Relaxed structures from a DFT study of the surface groups on amorphous HfO2 with 6.7 F per nm²

They can include metastable forms, forms that only their symmetry keeps from distorting, and reference structures, such as a clean host or a free molecule. Many lattices were held, and may come from another functional. Learned potentials proposed many of the starting structures, and made any amorphous part.

A slab (8 F, 6 H, 28 Hf and 55 O atoms), relaxed in r2SCAN+rVV10 with the first 49 atoms held:
97
Lattice="11.0452 0 0 -0.3012 10.8187 0 0 0 23" pbc="T T F"
H 3.936 6.808 4.75
O 4.146 7.474 5.405
H 0.503 1.544 5.771
H 2.618 3.776 5.755
O 1.034 0.885 6.229
O 1.971 3.436 6.377
H 6.892 8.544 6.441
O 1.544 9.102 6.62
O 9.528 8.735 6.816
Hf 3.057 7.979 6.959
H 4.377 10.627 6.97
O 2.018 6.307 7.05
O 4.565 9.685 7.061
Hf -0.088 9.996 7.308
O 6.901 8.257 7.36
O 10.165 4.413 7.5
Hf 2.333 1.742 7.664
O 4.261 1.959 7.666
Hf 1.026 4.792 7.731
H 6.879 6.044 7.708
O 9.872 0.572 8.037
O 6.962 5.309 8.328
O 7.57 2.533 8.501
Hf 8.725 8.243 8.532
O 1.72 0.124 8.682
Hf 5.617 9.168 8.792
O 1.548 3.061 8.88
Hf 8.717 4.309 8.859
O 3.958 7.954 8.867
Hf 5.618 2.347 9.106
O 9.403 6.454 9.139
O 10.53 9.066 9.181
O 5.564 0.263 9.317
Hf 8.797 1.012 9.53
O 0.983 5.385 9.622
O 7.66 9.826 9.586
O 5.046 4.194 9.701
O 6.887 7.56 9.723
O 9.74 2.813 9.966
Hf 6.206 5.764 10.44
O 1.466 8.172 10.411
Hf 0.732 10.249 10.45
Hf -0.152 6.857 10.578
Hf 0.517 3.438 10.67
O 7.726 4.499 10.706
O 4.279 2.079 10.811
Hf 3.387 7.977 10.929
O 5.192 9.052 10.918
O 6.846 1.814 10.953
O 9.946 0.184 11.018
O 0.974 1.493 11.102
O 4.183 6.144 11.108
O 2.767 10.19 11.334
Hf 5.162 0.324 11.398
O 10.299 5.04 11.359
Hf 7.39 8.705 11.491
Hf 4.04 3.963 11.565
O 9.407 8.118 11.57
O 2.051 4.094 11.932
O 6.862 6.837 12.133
O 6.703 10.458 12.262
Hf 7.393 3.181 12.356
O 5.782 4.405 12.407
O 0.41 9.895 12.482
Hf 10.737 1.06 12.748
O 0.402 6.851 12.682
O -0.038 3.143 12.997
O 2.977 8.089 12.982
O 8.802 1.782 13.088
O 4.446 0.11 13.298
O 3.799 2.723 13.279
Hf 10.306 5.13 13.346
O 8.317 4.734 13.499
Hf 10.125 8.612 13.52
Hf 2.226 10.105 13.503
O 6.408 1.907 13.721
O 7.861 8.664 13.668
O 1.536 1.175 13.778
Hf 7.785 0.236 13.932
Hf 1.923 3.299 13.87
Hf 7.494 6.596 13.988
O 3.317 5.158 14.107
Hf 1.913 6.848 14.149
O 9.509 10.514 14.103
O 9.487 6.819 14.37
F 5.483 7.112 14.51
O 0.859 5.021 14.59
O 0.959 8.608 14.609
Hf 4.633 1.603 14.66
F 3.359 0.018 15.385
F 6.423 0.179 15.467
F 5.226 3.506 15.526
Hf 4.645 5.484 15.512
F 2.882 2.635 15.604
F 6.78 5.543 15.647
F 3.185 7.039 15.787
F 4.245 5.278 17.353

A slab (8 F, 6 H, 28 Hf and 55 O atoms), relaxed in rev-vdW-DF2 with the first 49 atoms held:
97
Lattice="11.0452 0 0 -0.3012 10.8187 0 0 0 23" pbc="T T F"
H 3.936 6.808 4.75
O 4.146 7.474 5.405
H 0.503 1.544 5.771
H 2.618 3.776 5.755
O 1.034 0.885 6.229
O 1.971 3.436 6.377
H 6.892 8.544 6.441
O 1.544 9.102 6.62
O 9.528 8.735 6.816
Hf 3.057 7.979 6.959
H 4.377 10.627 6.97
O 2.018 6.307 7.05
O 4.565 9.685 7.061
Hf -0.088 9.996 7.308
O 6.901 8.257 7.36
O 10.165 4.413 7.5
Hf 2.333 1.742 7.664
O 4.261 1.959 7.666
Hf 1.026 4.792 7.731
H 6.879 6.044 7.708
O 9.872 0.572 8.037
O 6.962 5.309 8.328
O 7.57 2.533 8.501
Hf 8.725 8.243 8.532
O 1.72 0.124 8.682
Hf 5.617 9.168 8.792
O 1.548 3.061 8.88
Hf 8.717 4.309 8.859
O 3.958 7.954 8.867
Hf 5.618 2.347 9.106
O 9.403 6.454 9.139
O 10.53 9.066 9.181
O 5.564 0.263 9.317
Hf 8.797 1.012 9.53
O 0.983 5.385 9.622
O 7.66 9.826 9.586
O 5.046 4.194 9.701
O 6.887 7.56 9.723
O 9.74 2.813 9.966
Hf 6.206 5.764 10.44
O 1.466 8.172 10.411
Hf 0.732 10.249 10.45
Hf -0.152 6.857 10.578
Hf 0.517 3.438 10.67
O 7.726 4.499 10.706
O 4.279 2.079 10.811
Hf 3.387 7.977 10.929
O 5.192 9.052 10.918
O 6.846 1.814 10.953
O 9.955 0.18 11.023
O 0.987 1.497 11.113
O 4.173 6.136 11.115
O 2.775 10.193 11.344
Hf 5.157 0.32 11.411
O 10.293 5.04 11.369
Hf 7.394 8.707 11.504
Hf 4.034 3.961 11.574
O 9.408 8.116 11.586
O 2.044 4.11 11.964
O 6.852 6.839 12.156
O 6.702 10.462 12.283
Hf 7.391 3.177 12.372
O 5.777 4.403 12.419
O 0.416 9.888 12.496
O 0.407 6.854 12.705
Hf 10.743 1.057 12.768
O -0.043 3.143 13.028
O 2.982 8.081 13
O 8.802 1.774 13.101
O 4.452 0.112 13.328
O 3.804 2.73 13.312
Hf 10.303 5.132 13.369
O 8.306 4.739 13.525
Hf 2.23 10.101 13.534
Hf 10.13 8.611 13.55
O 7.859 8.674 13.699
O 1.545 1.174 13.803
O 6.413 1.913 13.76
Hf 1.921 3.305 13.912
Hf 7.789 0.226 13.971
Hf 7.483 6.604 14.026
O 9.523 10.518 14.146
O 3.325 5.16 14.19
Hf 1.919 6.85 14.191
O 9.485 6.821 14.41
O 0.849 5.025 14.635
F 5.472 7.131 14.573
O 0.961 8.615 14.649
Hf 4.635 1.605 14.703
F 3.365 0.002 15.435
F 6.448 0.177 15.534
F 5.23 3.512 15.602
Hf 4.64 5.5 15.614
F 2.869 2.632 15.66
F 6.792 5.565 15.725
F 3.17 7.066 15.864
F 4.227 5.282 17.462

A slab (8 F, 6 H, 28 Hf and 55 O atoms), relaxed in PBEsol with the first 49 atoms held:
97
Lattice="11.0452 0 0 -0.3012 10.8187 0 0 0 23" pbc="T T F"
H 3.936 6.808 4.75
O 4.146 7.474 5.405
H 0.503 1.544 5.771
H 2.618 3.776 5.755
O 1.034 0.885 6.229
O 1.971 3.436 6.377
H 6.892 8.544 6.441
O 1.544 9.102 6.62
O 9.528 8.735 6.816
Hf 3.057 7.979 6.959
H 4.377 10.627 6.97
O 2.018 6.307 7.05
O 4.565 9.685 7.061
Hf -0.088 9.996 7.308
O 6.901 8.257 7.36
O 10.165 4.413 7.5
Hf 2.333 1.742 7.664
O 4.261 1.959 7.666
Hf 1.026 4.792 7.731
H 6.879 6.044 7.708
O 9.872 0.572 8.037
O 6.962 5.309 8.328
O 7.57 2.533 8.501
Hf 8.725 8.243 8.532
O 1.72 0.124 8.682
Hf 5.617 9.168 8.792
O 1.548 3.061 8.88
Hf 8.717 4.309 8.859
O 3.958 7.954 8.867
Hf 5.618 2.347 9.106
O 9.403 6.454 9.139
O 10.53 9.066 9.181
O 5.564 0.263 9.317
Hf 8.797 1.012 9.53
O 0.983 5.385 9.622
O 7.66 9.826 9.586
O 5.046 4.194 9.701
O 6.887 7.56 9.723
O 9.74 2.813 9.966
Hf 6.206 5.764 10.44
O 1.466 8.172 10.411
Hf 0.732 10.249 10.45
Hf -0.152 6.857 10.578
Hf 0.517 3.438 10.67
O 7.726 4.499 10.706
O 4.279 2.079 10.811
Hf 3.387 7.977 10.929
O 5.192 9.052 10.918
O 6.846 1.814 10.953
O 9.953 0.186 11.011
O 0.974 1.494 11.096
O 4.185 6.142 11.104
O 2.764 10.185 11.34
Hf 5.171 0.326 11.398
O 10.3 5.04 11.354
Hf 7.393 8.704 11.49
Hf 4.043 3.964 11.558
O 9.407 8.119 11.567
O 2.055 4.098 11.933
O 6.857 6.838 12.137
O 6.7 10.457 12.263
Hf 7.39 3.182 12.355
O 5.782 4.408 12.401
O 0.405 9.899 12.482
Hf 10.738 1.062 12.745
O 0.394 6.858 12.683
O -0.038 3.147 12.992
O 2.97 8.079 12.98
O 8.801 1.787 13.089
O 4.439 0.12 13.294
O 3.805 2.74 13.28
Hf 10.305 5.137 13.341
O 8.315 4.743 13.493
Hf 10.118 8.614 13.515
Hf 2.22 10.108 13.499
O 6.407 1.914 13.728
O 7.868 8.665 13.664
O 1.539 1.179 13.765
Hf 7.789 0.24 13.933
Hf 1.922 3.309 13.868
Hf 7.496 6.597 13.992
O 3.307 5.159 14.14
O 9.51 10.518 14.102
Hf 1.906 6.854 14.158
O 9.488 6.821 14.374
F 5.491 7.122 14.538
O 0.853 5.024 14.589
O 0.956 8.613 14.607
Hf 4.623 1.61 14.655
F 3.353 0.02 15.381
F 6.454 0.178 15.478
Hf 4.644 5.497 15.537
F 2.868 2.624 15.601
F 5.206 3.514 15.55
F 6.785 5.536 15.65
F 3.176 7.053 15.799
F 4.256 5.318 17.383
